Relaxed surfaces of AgHgHf6 (Pm-3)

Miller indices refer to the conventional cell with roughly a = 5.5 Å. A slab's termination, or an adsorbate's site, needn't be the most stable one. Unless it was free, the lattice is the bulk crystal's, which may come from another functional.

A (111) slab (8 Ag, 48 Hf and 8 Hg atoms), relaxed in r2SCAN+rVV10:
64
Lattice="7.7401 0 0 0 13.4062 0 0 0 27.6395" pbc="T T F"
Ag 0 13.396 7.725
Hf 3.169 0.469 8.378
Hf 5.732 2.459 8.372
Hf 1.766 9.262 8.444
Hf 6.589 10.455 8.379
Hf 2.765 3.561 8.452
Hf 7.113 7.32 8.465
Hg 0.008 4.489 9.029
Hg 3.873 11.157 9.07
Hf 4.812 5.073 9.793
Hf 2.014 6.709 9.792
Hf 4.805 8.327 9.808
Hf 5.82 0.035 9.892
Hf 0.979 1.621 9.88
Hf 0.924 11.747 9.897
Ag 3.884 2.226 10.72
Ag 7.731 8.946 10.735
Hf 6.716 2.801 11.415
Hf 1.953 4.446 11.411
Hf 6.779 6.179 11.425
Hf 2.868 9.485 11.443
Hf 5.838 11.121 11.443
Hf 2.934 12.889 11.443
Hg 3.871 6.702 12.234
Hg 7.738 0.002 12.264
Hf 1.929 2.237 13.028
Hf 4.828 3.92 13.017
Hf 0.971 7.262 13.022
Hf 5.794 8.929 13.042
Hf 4.847 0.542 13.054
Hf 0.983 10.622 13.058
Ag 7.727 4.477 13.806
Ag 3.883 11.164 13.834
Hf 6.763 1.692 14.586
Hf 2.887 5.018 14.581
Hf 5.816 6.711 14.598
Hf 2.899 8.378 14.617
Hf 6.782 11.72 14.623
Hf 1.941 13.403 14.612
Hg 3.872 2.233 15.376
Hg 7.739 8.939 15.406
Hf 0.936 2.752 16.197
Hf 5.772 4.52 16.197
Hf 1.002 6.155 16.197
Hf 4.831 9.461 16.215
Hf 1.917 11.194 16.229
Hf 4.894 12.84 16.224
Ag 7.727 0.008 16.919
Ag 3.879 6.695 16.904
Hf 5.791 2.2 17.747
Hf 2.946 3.894 17.743
Hf 2.891 0.613 17.76
Hf 6.805 7.314 17.831
Hf 1.857 8.931 17.847
Hf 6.798 10.567 17.847
Hg 7.737 4.484 18.569
Hg 3.862 11.152 18.61
Hf 2.104 6.379 19.196
Hf 4.497 8.321 19.174
Hf 1.105 12.08 19.188
Hf 0.701 1.765 19.261
Hf 5.021 5.185 19.26
Hf 5.878 13.182 19.268
Ag 3.87 2.245 19.915

A (111) slab (4 Ag, 24 Hf and 4 Hg atoms), relaxed in r2SCAN+rVV10 with the first 12 atoms held:
32
Lattice="7.7401 0 0 3.87 6.7031 0 0 0 26.8454" pbc="T T F"
Hg 7.74 4.469 11.446
Hf 2.897 0.562 12.232
Hf 5.805 2.229 12.232
Hf 2.908 3.913 12.232
Ag 0 0 13.026
Hf 8.703 2.79 13.82
Hf 5.805 4.475 13.82
Hf 8.713 6.142 13.82
Hg 3.87 2.234 14.606
Hf 6.778 1.679 15.391
Hf 10.638 5.03 15.391
Hf 5.805 6.697 15.391
Hf 5.008 0.847 7.64
Hf 2.099 1.943 7.64
Hf 4.503 3.914 7.64
Hg 0 0 8.235
Hf 6.797 2.863 9.028
Hf 9.602 4.455 9.028
Hf 6.821 6.088 9.028
Ag 3.87 2.234 9.939
Hf 5.786 0.031 10.632
Hf 1.003 1.677 10.632
Hf 4.821 4.996 10.632
Ag 7.74 4.469 16.133
Hf 4.792 0.555 16.975
Hf 1.955 2.276 16.975
Hf 4.864 3.873 16.975
Hg 0 0 17.782
Hf 7.047 2.746 18.451
Hf 9.579 4.73 18.451
Hf 6.594 5.93 18.451
Ag 3.87 2.234 19.12

A (211) slab (5 Ag, 30 Hf and 5 Hg atoms), relaxed in r2SCAN+rVV10:
40
Lattice="7.7401 0 0 0 9.4796 0 0 0 25.0605" pbc="T T F"
Hf 6.548 7.231 7.711
Hf 1.164 2.504 7.754
Hf 5.948 3.785 8.039
Hf 1.79 8.569 8.024
Hg 3.919 1.533 8.08
Ag 3.815 6.295 8.191
Hf 6.844 0.779 8.559
Hf 0.878 5.534 8.573
Hf 2.939 3.998 9.74
Hf 4.803 8.732 9.763
Hf 1.924 0.787 10.285
Ag 0.015 3.159 10.332
Hf 5.82 5.523 10.266
Hg 7.722 7.903 10.334
Hf 4.917 2.383 10.821
Hf 2.848 7.126 10.825
Hf 6.782 0.785 11.975
Hf 0.952 5.505 11.963
Ag 3.87 0 12.53
Hf 1.955 2.365 12.526
Hg 3.87 4.74 12.53
Hf 5.785 7.115 12.534
Hf 6.788 3.974 13.097
Hf 0.958 8.694 13.085
Hf 4.892 2.353 14.236
Hf 2.823 7.097 14.239
Hg 0.018 1.577 14.727
Ag 7.725 6.321 14.728
Hf 1.92 3.957 14.795
Hf 5.816 8.693 14.776
Hf 2.937 0.748 15.297
Hf 4.801 5.482 15.32
Hf 6.862 3.946 16.488
Hf 0.896 8.701 16.501
Ag 3.926 3.185 16.87
Hf 5.951 0.911 17.037
Hf 1.792 5.695 17.022
Hg 3.821 7.947 16.98
Hf 1.192 2.249 17.35
Hf 6.576 6.976 17.306

A (110) slab (3 Ag, 18 Hf and 3 Hg atoms), relaxed in r2SCAN+rVV10 with the first 8 atoms held:
24
Lattice="5.4731 0 0 0 7.7401 0 0 0 25.6477" pbc="T T F"
Hg 2.737 0 11.37
Ag 0 3.87 11.37
Hf 2.737 4.832 12.332
Hf 0 6.768 12.343
Hf 1.361 1.935 13.305
Hf 4.112 1.935 13.305
Hf 0 4.843 14.268
Hf 2.737 6.778 14.278
Hg 2.737 3.862 7.593
Ag 0 7.659 7.678
Hf 2.737 0.807 8.423
Hf 0 3.074 8.415
Hf 1.365 5.789 9.512
Hf 4.108 5.789 9.512
Hf 0 1.016 10.35
Hf 2.737 2.863 10.378
Ag 0 0.013 15.195
Hg 2.737 3.851 15.193
Hf 2.737 0.948 16.309
Hf 0 2.928 16.317
Hf 1.368 5.797 17.144
Hf 4.105 5.797 17.144
Hf 0 0.696 17.977
Hf 2.737 3.156 18.037

A (100) slab (3 Ag, 18 Hf and 3 Hg atoms), relaxed in r2SCAN+rVV10 with the first 8 atoms held:
24
Lattice="5.4731 0 0 0 5.4731 0 0 0 30.0581" pbc="T T F"
Ag 0 0 12.973
Hf 2.737 1.361 12.973
Hf 2.737 4.112 12.973
Hf 0 2.737 14.334
Hf 1.361 0 15.71
Hf 4.112 0 15.71
Hg 2.737 2.737 15.71
Hf 0 2.737 17.085
Ag 0 0 7.581
Hf 2.737 1.353 7.662
Hf 2.737 4.12 7.662
Hf 0 2.737 8.65
Hf 1.367 0 10.271
Hf 4.106 0 10.271
Hg 2.737 2.737 10.264
Hf 0 2.737 11.562
Ag 0 0 18.414
Hf 2.737 1.357 18.433
Hf 2.737 4.116 18.433
Hf 0 2.737 19.812
Hf 1.328 0 21.069
Hf 4.145 0 21.069
Hg 2.737 2.737 21.338
Hf 0 2.737 22.469

A (210) slab (10 Ag, 60 Hf and 10 Hg atoms), relaxed in r2SCAN+rVV10:
80
Lattice="5.4731 0 0 0 24.4763 0 0 0 27.2382" pbc="T T F"
Ag 0 24.223 7.686
Hf 0 5.125 8.367
Hf 0 17.345 8.391
Hf 2.737 0.486 8.601
Hg 2.737 3.619 8.654
Hf 2.737 12.613 8.69
Hg 2.737 15.825 8.652
Hf 2.737 6.621 8.821
Hf 2.737 18.81 8.816
Hf 1.391 9.752 8.931
Hf 4.082 9.752 8.931
Hf 1.387 21.928 8.897
Hf 4.086 21.928 8.897
Hf 0 2.51 9.341
Hf 0 14.722 9.378
Ag 0 7.399 10.016
Ag 0 19.614 10.011
Hf 0 0.028 10.513
Hf 0 12.221 10.498
Hf 2.737 1.752 11.096
Hf 1.361 4.903 11.145
Hf 4.112 4.903 11.145
Hf 2.737 13.992 11.102
Hf 2.737 7.954 11.219
Hf 1.362 17.128 11.156
Hf 4.111 17.128 11.156
Hf 2.737 20.186 11.204
Hg 2.737 23.245 11.197
Hg 2.737 10.998 11.263
Hf 0 9.819 11.895
Hf 0 22.059 11.852
Ag 0 2.431 12.328
Ag 0 14.659 12.349
Hf 0 7.364 13.063
Hf 0 19.606 13.053
Hf 2.737 3.043 13.533
Hg 2.737 6.119 13.619
Hf 1.36 12.247 13.63
Hf 4.113 12.247 13.63
Hf 2.737 15.274 13.555
Hg 2.737 18.357 13.619
Hf 1.36 24.467 13.608
Hf 4.113 24.467 13.608
Hf 2.737 9.195 13.705
Hf 2.737 21.44 13.683
Hf 0 4.874 14.175
Hf 0 17.108 14.185
Ag 0 9.808 14.91
Ag 0 22.055 14.889
Hf 0 2.419 15.343
Hf 0 14.656 15.386
Hg 2.737 1.24 15.976
Hf 2.737 4.284 16.019
Hg 2.737 13.469 16.041
Hf 2.737 16.529 16.034
Hf 1.361 7.335 16.094
Hf 4.112 7.335 16.094
Hf 2.737 10.486 16.142
Hf 1.362 19.587 16.082
Hf 4.111 19.587 16.082
Hf 2.737 22.723 16.136
Hf 0 0.017 16.74
Hf 0 12.21 16.725
Ag 0 4.839 17.223
Ag 0 17.101 17.227
Hf 0 9.729 17.897
Hf 0 21.993 17.86
Hf 1.391 2.487 18.307
Hf 4.082 2.487 18.307
Hf 1.387 14.787 18.342
Hf 4.086 14.787 18.342
Hf 2.737 5.617 18.418
Hf 2.737 17.904 18.423
Hf 2.737 24.101 18.549
Hg 2.737 8.619 18.584
Hf 2.737 11.752 18.637
Hg 2.737 20.889 18.586
Hf 0 19.369 18.847
Hf 0 7.113 18.871
Ag 0 12.492 19.552

A (221) slab (12 Ag, 72 Hf and 12 Hg atoms), relaxed in r2SCAN+rVV10:
96
Lattice="12.2382 0 0 -4.8953 14.6858 0 0 0 25.9461" pbc="T T F"
Hg 1.237 0.422 7.615
Hf 8.405 6.236 7.801
Hf 5.976 13.571 7.766
Hf 8.346 0.536 8.196
Hf 5.922 7.899 8.196
Hf 5.748 4.73 8.441
Hf -0.487 4.65 8.47
Ag 2.6 4.899 8.549
Hf -2.964 12.138 8.456
Hf 3.262 12.063 8.465
Ag 0.152 12.252 8.573
Hf 8.501 9.01 8.844
Hf 10.936 1.624 8.856
Hf 8.711 3.849 9.234
Hf 3.697 0.418 9.286
Hg 6.155 2.028 9.329
Hf 1.218 7.793 9.316
Hg 3.707 9.367 9.326
Hf 6.251 11.197 9.253
Hf 1.224 2.476 9.827
Hf -1.243 9.85 9.788
Hf -1.769 6.595 10.109
Hf -4.259 13.875 10.241
Hf 4.336 6.463 10.257
Hf 1.897 13.803 10.285
Ag 7.371 6.501 10.357
Ag 4.92 13.823 10.358
Hf 3.727 3.271 10.72
Hf 1.261 10.607 10.729
Hf 1.199 5.525 11.026
Hf 8.581 1.789 11.15
Hf -1.243 12.874 11.065
Hg 11.006 3.689 11.167
Hf 6.128 9.152 11.157
Hg -3.677 11.027 11.175
Hf 6.185 4.109 11.624
Hf 3.731 11.452 11.633
Hf 5.451 0.806 12.022
Ag 0 8.169 12.041
Hf 3 8.153 12.01
Hf 9.19 8.168 12.031
Ag 2.455 0.819 12.055
Hf 11.628 0.821 12.055
Hf 8.591 4.901 12.504
Hf 6.138 12.223 12.563
Hf 1.228 3.469 12.917
Hf -1.214 10.802 12.926
Hg 3.672 5.306 12.963
Hf 6.109 7.147 13.02
Hg 1.224 12.643 12.984
Hf 3.667 14.48 13.029
Hf -1.243 5.726 13.384
Hf -3.696 13.048 13.442
Ag 7.336 2.445 13.891
Hf 10.401 2.442 13.891
Hf 4.339 2.457 13.924
Hf 1.895 9.797 13.936
Ag 4.895 9.781 13.905
Hf 7.943 9.782 13.915
Hf 1.164 6.497 14.314
Hf -1.289 13.841 14.322
Hf 1.21 1.475 14.797
Hg 8.572 6.922 14.772
Hf -1.233 8.797 14.789
Hg 6.127 14.261 14.779
Hf 6.138 5.075 14.881
Hf 3.696 12.424 14.92
Hf 3.634 7.343 15.217
Hf 1.169 14.679 15.226
Ag -0.025 4.126 15.589
Ag -2.475 11.448 15.589
Hf 2.998 4.147 15.661
Hf 9.154 4.074 15.705
Hf 0.559 11.486 15.689
Hf 6.664 11.354 15.837
Hf 8.566 0.787 16.119
Hf 6.138 8.099 16.158
Hg 3.636 1.235 16.617
Hg 1.188 8.582 16.62
Hf 3.677 10.156 16.63
Hf 6.093 2.846 16.66
Hf -1.356 6.752 16.693
Hf -3.816 14.1 16.712
Hf 11.093 1.64 17.09
Hf 8.632 8.939 17.102
Ag 4.744 5.698 17.373
Ag 2.295 13.05 17.397
Hf 7.859 5.811 17.49
Hf 1.633 5.886 17.481
Hf -0.853 13.219 17.505
Hf 5.383 13.299 17.476
Hf 1.444 2.728 17.75
Hf -1.027 10.051 17.75
Hf -3.51 11.713 18.145
Hf -1.081 4.378 18.181
Hg 8.554 2.841 18.331

A (201) slab (10 Ag, 60 Hf and 10 Hg atoms), relaxed in r2SCAN+rVV10:
80
Lattice="5.4731 0 0 0 24.4763 0 0 0 27.2382" pbc="T T F"
Hg 2.737 1.399 7.65
Hf 2.737 8.466 8.338
Hf 2.737 20.734 8.315
Hf 0 0.671 8.549
Hf 0 13.072 8.692
Hf 0 6.91 8.806
Ag 0 9.881 8.766
Hf 0 19.119 8.807
Ag 0 22.097 8.787
Hf 1.344 3.71 8.916
Hf 4.129 3.71 8.916
Hf 1.337 15.896 8.957
Hf 4.137 15.896 8.957
Hf 2.737 23.267 9.337
Hf 2.737 11.015 9.35
Hg 2.737 6.093 9.943
Hg 2.737 18.326 9.925
Hf 2.737 13.481 10.508
Hf 2.737 1.209 10.592
Hf 1.365 8.568 11.145
Hf 4.108 8.568 11.145
Hf 0 11.714 11.095
Hf 1.363 20.8 11.133
Hf 4.11 20.8 11.133
Hf 0 23.989 11.118
Ag 0 2.459 11.21
Hf 0 5.516 11.208
Hf 0 17.755 11.219
Ag 0 14.702 11.264
Hf 2.737 3.647 11.848
Hf 2.737 15.889 11.872
Hg 2.737 11.037 12.349
Hg 2.737 23.26 12.349
Hf 2.737 6.113 13.059
Hf 2.737 18.363 13.052
Hf 1.366 1.23 13.625
Hf 4.108 1.23 13.625
Ag 0 7.343 13.619
Hf 0 10.415 13.563
Hf 1.366 13.456 13.613
Hf 4.108 13.456 13.613
Ag 0 19.581 13.619
Hf 0 22.643 13.551
Hf 0 4.271 13.675
Hf 0 16.519 13.687
Hf 2.737 8.573 14.179
Hf 2.737 20.799 14.186
Hg 2.737 3.649 14.889
Hg 2.737 15.902 14.889
Hf 2.737 11.039 15.391
Hf 2.737 23.273 15.366
Hf 0 9.169 16.03
Ag 0 12.226 16.028
Hf 0 21.408 16.019
Ag 0 24.46 15.974
Hf 0 2.972 16.143
Hf 1.365 6.118 16.093
Hf 4.108 6.118 16.093
Hf 0 15.173 16.12
Hf 1.363 18.362 16.105
Hf 4.11 18.362 16.105
Hf 2.737 13.476 16.646
Hf 2.737 1.204 16.73
Hg 2.737 8.592 17.295
Hg 2.737 20.836 17.313
Hf 2.737 3.671 17.888
Hf 2.737 15.895 17.902
Hf 1.344 10.975 18.322
Hf 4.129 10.975 18.322
Hf 1.337 23.266 18.282
Hf 4.137 23.266 18.282
Hf 0 7.776 18.432
Hf 0 20.043 18.431
Hf 0 1.613 18.546
Ag 0 4.805 18.473
Ag 0 17.065 18.451
Hf 0 14.015 18.689
Hf 2.737 6.22 18.901
Hf 2.737 18.428 18.923
Hg 2.737 13.287 19.588

A (321) slab (7 Ag, 42 Hf and 7 Hg atoms), relaxed in r2SCAN+rVV10 with the first 20 atoms held:
56
Lattice="9.4796 0 0 3.1599 11.8232 0 0 0 25.2392" pbc="T T F"
Hf 2.366 4.435 10.785
Hf 10.274 7.395 10.789
Hf 8.686 5.273 11.524
Hf 7.114 8.233 11.528
Hf 2.366 1.271 11.892
Hf 3.954 7.174 11.884
Hg 4.74 10.134 11.888
Ag 9.48 10.134 11.888
Hf 8.686 0.212 12.248
Hf 7.114 3.172 12.252
Hf 5.526 1.05 12.987
Hf 3.954 4.01 12.991
Hf 0.794 2.951 13.347
Hg 1.58 5.912 13.351
Ag 6.32 5.912 13.351
Hf 11.845 8.872 13.355
Hf 8.686 7.813 13.711
Hf 7.114 10.773 13.715
Hf 5.526 8.651 14.45
Hf 3.954 11.611 14.454
Hg 10.982 10.995 7.633
Hf 8.828 1.941 7.776
Hf 5.359 1.324 7.905
Hf 4.083 4.209 8.097
Hf 2.359 2.048 8.582
Hf 10.104 4.757 8.573
Hf 7.091 3.759 8.927
Hg 7.846 6.731 8.967
Ag 3.113 6.755 9.114
Hf 8.813 9.524 9.055
Hf 5.433 8.675 9.28
Hf 3.996 11.647 9.387
Hf 7.056 0.604 10.067
Hf 11.882 9.487 10.089
Hf 7.075 11.386 10.304
Hg 4.734 2.542 10.486
Ag 9.469 2.547 10.496
Hf 5.574 5.504 10.478
Ag 3.189 1.665 14.72
Hg 7.889 1.692 14.739
Hf 10.232 10.559 14.759
Hf 8.675 4.672 14.893
Hf 3.939 6.562 15.198
Hf 5.557 3.688 15.261
Hf 2.364 4.404 15.798
Hf 10.345 7.38 15.964
Ag 3.199 9.279 16.134
Hf 7.015 6.549 16.185
Hf 5.556 0.505 16.334
Hg 7.967 9.343 16.269
Hf 0.824 2.149 16.601
Hf 5.705 11.275 16.678
Hf 11.706 11.815 17.129
Hf 7.379 2.856 17.329
Hf 3.739 2.306 17.404
Ag 9.571 4.911 17.551

A (312) slab (7 Ag, 42 Hf and 7 Hg atoms), relaxed in r2SCAN+rVV10 with the first 18 atoms held:
56
Lattice="9.4796 0 0 -3.1599 11.8232 0 0 0 24.8754" pbc="T T F"
Hf 5.526 7.817 10.797
Hf -2.366 10.769 10.801
Hf 2.366 6.966 11.521
Hf 3.954 9.918 11.524
Hf 0.794 2.116 11.888
Ag 0 5.067 11.892
Hg 4.74 5.067 11.892
Hf -0.794 8.018 11.896
Hf 5.526 0.217 12.26
Hf 7.114 3.168 12.263
Hf 3.954 2.317 12.987
Hf -0.794 11.189 12.983
Hf 8.686 0.418 13.359
Hf 7.114 6.338 13.351
Hg 1.58 9.29 13.355
Ag 6.32 9.29 13.355
Hf 2.366 4.439 13.722
Hf 3.954 7.391 13.726
Hf 7.254 1.468 7.64
Hg 1.552 4.138 7.627
Ag 6.23 4.304 7.742
Hf 5.726 7.268 7.781
Hf 3.776 2.023 7.944
Hf -0.64 11.001 8.116
Hf 0.795 1.357 8.597
Hf 5.403 10.422 8.55
Hf 2.405 11.423 8.898
Hf 3.927 5.551 9.013
Ag 3.212 8.418 9.031
Hg -1.563 8.453 8.987
Hf 0.674 6.591 9.236
Hf -0.79 3.544 9.396
Hf 5.546 2.712 10.015
Hf 7.128 5.692 10.137
Hf 2.366 3.803 10.422
Ag 3.171 0.823 10.482
Hg 7.892 0.824 10.472
Hf 0.871 9.702 10.455
Hf -0.769 3.597 14.442
Hf 0.758 6.531 14.392
Ag 6.311 1.688 14.692
Hf 5.461 4.642 14.808
Hg 1.606 1.677 14.87
Hf 3.999 10.496 14.922
Hf -0.849 8.674 15.123
Hf 0.855 11.504 15.212
Hf -2.418 10.774 15.806
Hf 5.648 7.837 15.953
Ag 3.208 5.819 16.173
Hg -1.56 5.97 16.237
Hf 2.211 8.617 16.153
Hf 3.903 2.721 16.285
Hf 8.688 1.225 16.512
Hf 0.852 4.217 16.582
Hf 6.907 3.335 17.06
Hf 5.893 0.449 17.17
